Relaxed point defects in AlO2H (Pnma)

Each is one defect in a periodic cell, named by the atoms that it adds and removes. Nearby atoms may have rearranged, and its site needn't be the most stable one. Unless it was free, the lattice is the bulk crystal's, which may come from another functional.

One Al vacancy (Al31H32O64, charge -2, atomic moments summing to 0.9 μB), relaxed in r2SCAN:
127
Lattice="0 5.6856 8.7961 0 5.6856 -8.7961 -9.4173 5.6856 0" pbc="T T T"
H -5.541 9.249 -8.39
O -0.643 6.397 -7.909
O -2.833 7.82 -7.876
O -5.196 9.226 -7.452
O -7.547 10.517 -7.373
H -0.748 6.396 -6.916
H -8.244 10.641 -6.659
Al -6.064 7.832 -6.397
Al -6.006 10.705 -6.375
O -1.863 6.397 -5.653
O -4.177 7.806 -5.73
O -6.526 9.236 -5.278
O -8.924 10.658 -5.207
H -3.83 7.813 -4.789
Al -1.276 4.966 -4.586
Al -1.275 7.826 -4.585
Al -8.079 9.284 -4.215
Al -8.121 12.082 -4.24
H -5.529 6.397 -4.051
H -5.575 9.25 -4.015
H -5.598 12.082 -3.991
O -0.518 3.503 -3.499
O -2.827 4.969 -3.484
O -0.544 6.395 -3.461
O -2.826 7.824 -3.482
O -0.519 9.29 -3.5
O -2.84 10.664 -3.462
O -5.197 6.397 -3.108
O -7.526 7.819 -3.146
O -5.215 9.252 -3.066
O -7.553 10.666 -3.086
O -7.553 13.497 -3.086
O -5.219 12.083 -3.048
H -0.824 3.495 -2.553
H -0.824 9.299 -2.554
H -0.887 6.395 -2.526
Al -3.353 6.395 -2.421
Al -3.353 9.233 -2.398
Al -6.061 7.837 -2.028
Al -6.076 10.664 -1.985
Al -6.075 13.501 -1.986
H -8.594 7.747 -1.755
H -8.591 10.679 -1.796
H -8.59 13.484 -1.795
O -4.207 4.977 -1.355
O -4.207 7.815 -1.354
O -1.914 3.571 -1.251
O -1.901 6.397 -1.252
O -1.913 9.221 -1.251
O -4.203 10.661 -1.323
O -6.511 6.396 -0.99
O -9.013 7.999 -0.906
O -6.569 9.227 -0.907
O -8.925 10.696 -0.85
O -6.572 12.082 -0.901
O -9.013 16.162 -0.91
O -8.924 13.468 -0.85
H -3.915 5.005 -0.402
H -3.915 7.787 -0.401
H -3.854 10.654 -0.385
Al -1.311 2.139 -0.217
Al -1.372 4.976 -0.181
Al -1.371 7.817 -0.18
Al -1.309 10.654 -0.218
H -6.183 6.396 -0.051
Al -8.086 9.198 0.184
Al -8.073 12.082 0.216
Al -8.087 14.967 0.182
H -5.54 9.231 0.405
H -5.552 12.083 0.392
O -0.522 3.574 0.887
O -2.855 4.975 0.937
O -0.532 6.396 0.89
O -2.855 7.819 0.937
O -0.521 9.218 0.886
O -2.832 10.659 0.917
O -5.196 9.255 1.343
O -7.547 10.665 1.274
O -5.205 12.083 1.332
O -7.548 13.501 1.271
O -5.242 6.396 1.395
O -7.545 7.96 1.419
H -0.83 3.548 1.836
H -0.889 6.397 1.828
H -0.829 9.244 1.835
Al -3.339 3.555 2.012
Al -3.439 6.397 1.983
Al -3.34 9.238 2.01
Al -3.338 12.083 1.993
H -8.242 7.836 2.132
Al -6.007 7.775 2.42
Al -6.064 10.648 2.4
H -8.576 10.656 2.582
H -8.576 13.509 2.581
O -1.862 3.555 3.138
O -4.176 4.939 3.106
O -1.892 6.396 3.126
O -4.175 7.856 3.105
O -1.862 9.238 3.135
O -4.178 10.672 3.066
O -6.553 6.397 3.545
O -6.524 9.243 3.519
O -8.906 10.669 3.527
O -6.571 12.083 3.459
O -8.906 13.495 3.526
O -8.925 7.818 3.59
H -3.834 4.949 4.047
H -3.835 7.845 4.045
H -3.829 10.665 4.007
Al -1.351 4.98 4.198
Al -1.351 7.813 4.197
Al -8.079 9.193 4.579
Al -8.048 12.082 4.595
H -5.578 9.23 4.779
O -0.506 6.398 5.26
O -2.841 7.813 5.333
O -7.526 10.659 5.646
O -5.215 9.227 5.729
H -0.838 6.396 6.205
Al -3.361 6.397 6.405
Al -3.353 9.245 6.396
Al -6.061 10.641 6.766
H -8.594 10.724 7.036
O -1.865 6.396 7.511
O -4.202 7.818 7.472
O -6.569 9.252 7.889
H -3.854 7.826 8.41
